Relaxed surfaces of NbNiLiO4 (P4322)

Miller indices refer to the conventional cell with roughly a = 6.0 Å, c = 8.4 Å. A slab's termination, or an adsorbate's site, needn't be the most stable one. Unless it was free, the lattice is the bulk crystal's, which may come from another functional.

A (110) slab (16 Li, 16 Nb, 16 Ni and 64 O atoms), relaxed in r2SCAN:
112
Lattice="8.4165 0 0 0 8.5284 0 0 0 31.8368" pbc="T T F"
Li 1.851 2.722 8.059
O 6.126 1.214 8.362
O 4.046 2.934 8.365
O 2.059 5.497 8.426
O 0.169 7.385 8.363
O 2.205 0.91 8.495
Ni 6.161 3.174 8.523
O 4.005 7.675 8.491
O 8.408 3.333 8.574
O 6.406 5.153 8.551
Ni 0.055 5.384 8.572
Nb 4.314 1.096 8.773
Nb 1.99 7.348 8.753
Li 7.369 0.027 9.32
Li 3.226 4.344 9.53
Nb 6.282 5.51 10.382
Nb 8.366 3.06 10.455
O 6.404 3.321 10.542
O 4.146 1 10.634
Ni 2.076 1.062 10.609
O 0.015 1.18 10.65
O 8.248 5.212 10.592
O 6.251 7.385 10.618
O 2.129 7.515 10.614
Ni 4.185 7.466 10.631
O 1.948 3.168 10.683
O 4.335 5.383 10.715
Li 5.268 2.183 11.714
Li 1.014 6.338 11.717
O 0.115 3.172 12.575
O 6.176 5.372 12.567
Ni 8.402 1.063 12.712
O 2.039 1.197 12.655
O 4.248 7.345 12.67
Ni 6.306 7.477 12.695
O 6.347 0.996 12.845
Nb 2.093 3.088 12.829
O 4.07 3.334 12.758
O 2.242 5.202 12.758
O 8.36 7.541 12.84
Nb 4.233 5.456 12.871
Li 7.354 4.271 13.748
Li 3.14 0.006 13.805
Nb 6.306 1.206 14.732
O 2.13 3.269 14.722
Nb 8.395 7.328 14.726
O 8.272 0.938 14.822
O 4.16 5.258 14.752
O 6.432 7.591 14.817
O 6.257 3.094 14.92
Ni 4.191 3.203 14.863
Ni 2.093 5.32 14.856
O 0.029 5.44 14.917
O 4.328 1.105 14.982
O 1.958 7.426 14.982
Li 1.047 2.105 15.904
Li 5.255 6.423 15.932
O 6.166 1.102 16.854
O 4.237 3.088 16.919
O 2.049 5.435 16.916
O 0.119 7.424 16.855
O 2.224 0.938 17.02
Ni 6.301 3.208 16.98
Ni 8.399 5.325 16.974
O 4.063 7.59 17.014
Nb 4.187 1.2 17.111
O 8.369 3.271 17.084
O 6.338 5.26 17.115
Nb 2.097 7.322 17.104
Li 7.348 8.523 18.032
Li 3.146 4.257 18.089
O 4.151 0.987 18.996
Nb 0.025 3.072 18.966
Nb 6.301 5.44 19.008
O 2.139 7.532 18.992
Ni 2.098 1.051 19.142
O 6.45 3.326 19.079
O 8.279 5.194 19.079
Ni 4.194 7.466 19.125
O 0.04 1.184 19.167
O 6.247 7.332 19.182
O 1.968 3.156 19.269
O 4.323 5.356 19.261
Li 5.222 2.19 20.12
Li 1.06 6.345 20.123
O 0.127 3.145 21.122
O 6.337 1.013 21.223
O 2.043 1.143 21.219
Ni 8.393 1.063 21.205
O 4.04 3.316 21.245
O 6.156 5.361 21.154
O 4.224 7.349 21.187
Ni 6.284 7.466 21.227
O 8.354 7.529 21.203
O 2.196 5.208 21.295
Nb 4.158 5.468 21.382
Nb 2.073 3.018 21.455
Li 7.434 4.185 22.307
Li 3.161 8.501 22.517
Nb 6.199 1.18 23.084
Nb 0.106 7.433 23.064
O 8.213 0.853 23.345
Ni 4.264 3.144 23.265
O 2.198 3.375 23.286
O 4.199 5.196 23.263
Ni 1.953 5.355 23.314
O 6.413 7.618 23.342
O 6.268 3.031 23.411
O 4.377 1.143 23.473
O 8.254 5.594 23.471
O 1.918 7.314 23.475
Li 6.059 5.807 23.778

A (110) slab (16 Li, 16 Nb, 16 Ni and 64 O atoms, net moment 1.3 μB), relaxed in r2SCAN with the first 56 atoms held:
112
Lattice="8.4165 0 0 0 8.5284 0 0 0 30.901" pbc="T T F"
Li 5.26 2.16 11.654
Li 1.052 6.368 11.654
O 0.133 3.162 12.59
O 6.179 5.366 12.59
Ni 0 1.058 12.712
O 2.063 1.177 12.651
O 4.249 7.351 12.651
Ni 6.312 7.47 12.712
O 6.353 0.996 12.832
O 4.075 3.328 12.756
O 2.237 5.2 12.756
O 8.375 7.532 12.832
Nb 2.104 3.064 12.855
Nb 4.208 5.465 12.855
Li 3.156 0 13.815
Li 7.364 4.264 13.758
Nb 6.312 1.2 14.718
O 2.145 3.268 14.741
O 4.167 5.261 14.741
Nb 0 7.328 14.718
O 8.283 0.936 14.816
O 6.445 7.593 14.816
O 6.271 3.087 14.922
Ni 4.208 3.206 14.86
Ni 2.104 5.322 14.86
O 0.041 5.442 14.922
O 4.341 1.102 14.983
O 1.971 7.426 14.983
Li 1.052 2.104 15.918
Li 5.26 6.425 15.918
O 6.179 1.102 16.854
O 4.249 3.087 16.915
O 2.063 5.442 16.915
O 0.133 7.426 16.854
O 2.237 0.936 17.02
Ni 6.312 3.206 16.976
Ni 0 5.322 16.976
O 4.075 7.593 17.02
Nb 4.208 1.2 17.119
O 8.375 3.268 17.096
O 6.353 5.261 17.096
Nb 2.104 7.328 17.119
Li 7.364 0 18.022
Li 3.156 4.264 18.079
O 4.167 0.996 19.005
Nb 0 3.064 18.982
Nb 6.312 5.465 18.982
O 2.145 7.532 19.005
Ni 2.104 1.058 19.125
O 6.445 3.328 19.081
O 8.283 5.2 19.081
Ni 4.208 7.47 19.125
O 0.041 1.177 19.186
O 1.971 3.162 19.247
O 4.341 5.366 19.247
O 6.271 7.351 19.186
Li 1.845 2.702 8.08
Li 4.467 5.826 8.08
O 6.155 1.204 8.33
O 4.003 2.949 8.326
O 2.309 5.579 8.326
O 0.157 7.324 8.33
O 2.236 0.866 8.416
O 4.076 7.662 8.416
Ni 6.21 3.18 8.5
Ni 0.102 5.349 8.5
O 0.035 3.354 8.585
O 6.277 5.175 8.585
Nb 4.348 1.13 8.714
Nb 1.965 7.398 8.714
Li 7.364 0 9.331
Li 3.156 4.264 9.705
Nb 8.355 3.028 10.481
Nb 6.374 5.501 10.481
O 4.159 1.003 10.567
O 0.039 1.149 10.614
Ni 2.099 1.059 10.616
O 6.44 3.323 10.602
O 8.289 5.205 10.602
O 6.273 7.38 10.614
O 2.154 7.525 10.567
Ni 4.214 7.47 10.616
O 1.957 3.129 10.682
O 4.355 5.399 10.682
Li 5.233 2.202 20.164
Li 1.079 6.326 20.164
O 0.126 3.177 21.116
O 6.186 5.352 21.116
O 6.363 1.007 21.21
Ni 0.01 1.067 21.231
O 2.067 1.192 21.176
O 4.246 7.337 21.176
Ni 6.302 7.462 21.231
O 8.366 7.521 21.21
O 4.068 3.326 21.252
O 2.244 5.202 21.252
Nb 2.071 3.076 21.443
Nb 4.242 5.453 21.443
Li 3.156 0 22.491
Li 7.364 4.264 22.479
Nb 6.238 1.141 23.074
Nb 0.074 7.388 23.074
O 8.26 0.886 23.313
Ni 4.28 3.134 23.286
O 2.247 3.384 23.283
O 4.065 5.144 23.283
Ni 2.033 5.394 23.286
O 6.469 7.642 23.313
O 4.383 1.187 23.431
O 6.222 3.002 23.414
O 0.09 5.527 23.414
O 1.93 7.342 23.431

A (001) slab (16 Li, 16 Nb, 16 Ni and 64 O atoms), relaxed in r2SCAN:
112
Lattice="8.5284 0 0 0 8.5284 0 0 0 31.6129" pbc="T T F"
Li 4.647 1.58 8.052
O 3.486 5.489 8.218
O 7.679 1.219 8.282
O 2.944 0.935 8.404
O 1.007 3.145 8.388
O 7.12 5.145 8.401
O 5.253 7.511 8.443
Ni 7.482 3.221 8.492
Ni 3.193 7.474 8.503
O 5.315 3.299 8.625
O 1.09 7.681 8.617
Nb 0.988 1.336 8.691
Nb 5.296 5.674 8.686
Li 2.246 4.329 9.238
Li 6.596 8.522 9.404
O 1.083 1.031 10.546
Ni 3.171 1.04 10.533
O 5.253 1.153 10.514
Nb 5.434 3.03 10.534
O 7.329 3.279 10.526
O 5.355 5.281 10.541
Ni 7.462 5.304 10.501
O 1.007 5.368 10.546
Nb 1.132 7.232 10.456
O 3.036 7.545 10.529
O 3.327 3.172 10.675
O 7.6 7.407 10.661
Li 8.483 2.17 11.697
Li 4.213 6.448 11.693
O 5.19 3.135 12.525
O 0.923 7.396 12.497
Ni 5.322 1.042 12.635
O 3.27 1.174 12.593
Nb 3.064 3.062 12.643
Ni 1.06 5.311 12.64
O 7.528 5.42 12.586
O 1.177 3.273 12.718
Nb 7.377 7.302 12.684
O 5.476 7.544 12.69
O 7.423 0.932 12.792
O 3.159 5.194 12.791
Li 6.348 4.257 13.69
Li 2.091 8.511 13.663
O 3.16 3.324 14.623
O 7.436 7.578 14.63
O 5.441 0.987 14.706
O 1.171 5.261 14.715
Ni 5.324 7.464 14.743
Nb 7.323 1.21 14.754
O 7.527 3.09 14.798
Ni 1.059 3.206 14.768
Nb 3.058 5.452 14.765
O 3.27 7.341 14.781
O 0.934 1.098 14.88
O 5.201 5.363 14.888
Li 4.258 2.148 15.787
Li 0.006 6.413 15.825
O 7.591 1.099 16.723
O 3.33 5.362 16.731
Nb 1.206 1.188 16.846
O 0.994 3.077 16.83
O 5.265 7.355 16.813
Ni 3.205 7.47 16.843
O 3.093 0.997 16.896
Ni 7.469 3.2 16.868
O 7.352 5.251 16.904
Nb 5.47 5.474 16.857
O 5.356 3.314 16.981
O 1.104 7.588 16.988
Li 2.173 4.247 17.948
Li 6.444 8.521 17.921
O 1.105 0.93 18.82
O 5.369 5.196 18.819
Nb 5.415 3.038 18.927
O 7.317 3.28 18.92
O 3.087 7.537 18.893
Ni 3.204 1.047 18.971
O 5.265 1.156 19.025
Ni 7.471 5.306 18.976
O 0.994 5.438 19.018
Nb 1.2 7.326 18.967
O 3.341 3.132 19.113
O 7.602 7.399 19.086
Li 0.052 2.184 19.918
Li 4.309 6.434 19.914
O 5.192 3.142 20.95
O 0.937 7.437 20.936
Ni 5.331 1.04 21.11
O 7.437 1.016 21.07
O 3.257 1.104 21.065
O 1.228 3.281 21.082
Ni 1.092 5.305 21.079
O 3.181 5.295 21.065
O 7.539 5.417 21.097
Nb 7.359 7.294 21.077
O 5.463 7.543 21.084
Nb 3.131 2.969 21.155
Li 6.196 4.257 22.207
Li 2.018 0.065 22.374
Nb 7.497 1.409 22.925
Nb 3.276 5.6 22.92
O 3.173 3.417 22.994
O 7.478 7.563 22.986
Ni 1.071 3.21 23.108
Ni 5.311 7.485 23.119
O 5.673 0.88 23.21
O 7.539 3.246 23.168
O 1.319 5.199 23.208
O 3.258 7.409 23.223
O 5.114 5.483 23.329
O 0.778 1.225 23.393
Li 8.143 5.842 23.56

A (111) slab (24 Li, 24 Nb, 24 Ni and 96 O atoms), relaxed in r2SCAN with the first 58 atoms held:
168
Lattice="8.5284 0 0 0 18.8701 0 0 0 26.9066" pbc="T T F"
Li 2.16 6.519 11.551
Li 6.425 15.954 11.551
O 3.268 0.395 11.909
O 7.532 9.83 11.909
Ni 5.322 0.378 12.034
Ni 7.47 5.102 12.02
O 5.366 5.276 11.971
Ni 1.058 9.813 12.034
Ni 3.206 14.537 12.02
O 1.102 14.711 11.971
O 0.996 5.012 12.108
O 5.261 14.447 12.108
O 7.426 0.441 12.203
O 3.162 9.876 12.203
Li 4.264 3.691 12.477
Li 0 13.126 12.477
Nb 7.328 2.319 12.858
O 7.351 6.971 12.897
Nb 3.064 11.754 12.858
O 3.087 16.406 12.897
O 5.442 2.19 13.021
O 0.936 2.393 13.006
O 1.177 11.625 13.021
O 5.2 11.828 13.006
Nb 5.465 6.915 13.098
O 3.328 7.078 13.07
Nb 1.2 16.35 13.098
O 7.593 16.513 13.07
Li 2.104 0.838 13.453
Li 6.368 10.273 13.453
O 7.593 4.033 13.836
Nb 1.2 4.196 13.809
O 3.328 13.468 13.836
Nb 5.465 13.631 13.809
O 5.2 8.718 13.901
O 1.177 8.921 13.885
O 0.936 18.153 13.901
O 5.442 18.356 13.885
O 3.087 4.14 14.009
Nb 3.064 8.792 14.049
O 7.351 13.575 14.009
Nb 7.328 18.227 14.049
Li 0 7.42 14.429
Li 4.264 16.855 14.429
O 7.426 1.235 14.703
O 3.162 10.67 14.703
O 5.261 6.099 14.799
O 0.996 15.534 14.799
Ni 5.322 1.298 14.873
O 1.102 5.835 14.936
Ni 3.206 6.009 14.887
Ni 1.058 10.733 14.873
O 5.366 15.27 14.936
Ni 7.47 15.444 14.887
O 3.268 1.281 14.998
O 7.532 10.716 14.998
Li 6.425 4.592 15.355
Li 2.16 14.027 15.355
O 3.122 5.312 7.345
O 7.386 14.747 7.345
Li 6.727 8.029 8.034
Li 2.463 17.464 8.034
O 1.059 7.273 8.209
O 5.323 16.708 8.209
O 3.059 2.383 8.307
Ni 3.148 7.104 8.282
O 7.323 11.819 8.307
Ni 7.412 16.539 8.282
O 5.194 7.102 8.386
O 0.929 16.537 8.386
Ni 1.148 2.361 8.471
Ni 5.412 11.796 8.471
Nb 3.218 4.292 8.809
Nb 7.482 13.727 8.809
O 3.011 8.99 9.014
O 7.276 18.425 9.014
Li 0.297 5.721 9.085
Li 4.561 15.156 9.085
O 1.189 4.091 9.197
O 5.139 4.323 9.213
O 7.669 9.038 9.211
O 5.453 13.526 9.197
O 0.875 13.758 9.213
O 3.405 18.473 9.211
Nb 1.205 8.725 9.367
Nb 5.469 18.16 9.367
O 5.18 1.24 10.045
O 1.196 1.332 10.032
Li 6.106 2.894 9.962
O 3.268 5.977 9.978
Nb 5.392 6.16 9.981
O 0.915 10.675 10.045
O 5.46 10.767 10.032
Li 1.842 12.329 9.962
O 7.532 15.412 9.978
Nb 1.128 15.595 9.981
O 7.308 6.1 10.149
O 3.044 15.535 10.149
Nb 3.156 1.347 10.297
Nb 7.42 10.782 10.297
Li 4.235 9.333 10.611
Li 8.499 18.768 10.611
O 3.165 3.145 10.884
O 7.429 12.58 10.884
Ni 1.073 3.24 11.083
O 5.357 7.779 11.13
Ni 7.444 7.933 11.102
O 1.015 7.995 11.069
Ni 5.337 12.675 11.083
O 1.092 17.214 11.13
Ni 3.18 17.368 11.102
O 5.279 17.43 11.069
O 7.539 3.204 11.158
O 3.275 12.639 11.158
O 1.084 3.318 15.713
O 3.272 7.918 15.712
O 5.348 12.753 15.713
O 7.536 17.353 15.712
O 5.275 3.108 15.803
Ni 3.176 3.159 15.825
O 1.011 12.543 15.803
Ni 7.441 12.594 15.825
Ni 5.36 7.888 15.873
Ni 1.096 17.323 15.873
O 7.416 7.951 15.967
O 3.152 17.386 15.967
Li 8.515 1.777 16.426
Li 4.251 11.212 16.426
Nb 3.202 0.323 16.641
Nb 7.467 9.758 16.641
O 3.073 5.018 16.692
O 7.337 14.453 16.692
O 5.211 0.408 16.767
O 0.946 9.843 16.767
O 1.202 0.299 16.86
O 7.546 5.12 16.888
O 5.466 9.734 16.86
O 3.282 14.555 16.888
Nb 1.162 4.886 16.998
Li 1.86 8.211 17.002
Nb 5.426 14.322 16.998
Li 6.124 17.646 17.002
O 3.435 2.048 17.643
Nb 5.401 2.447 17.561
O 7.699 11.483 17.643
Nb 1.137 11.882 17.561
O 0.902 6.746 17.687
O 5.442 7.053 17.733
O 5.166 16.182 17.687
O 1.178 16.488 17.733
O 7.202 2.077 17.9
O 2.937 11.512 17.9
Li 4.442 5.447 17.973
Nb 7.49 6.778 18.049
Li 0.178 14.882 17.973
Nb 3.225 16.213 18.049
O 0.871 3.969 18.501
O 7.406 8.715 18.537
Ni 5.495 8.794 18.491
O 5.135 13.404 18.501
Ni 1.23 18.229 18.491
O 3.141 18.15 18.537
O 5.378 3.933 18.642
Ni 7.407 3.986 18.614
O 1.114 13.368 18.642
Ni 3.143 13.421 18.614
O 7.39 5.807 19.531
O 3.125 15.242 19.531
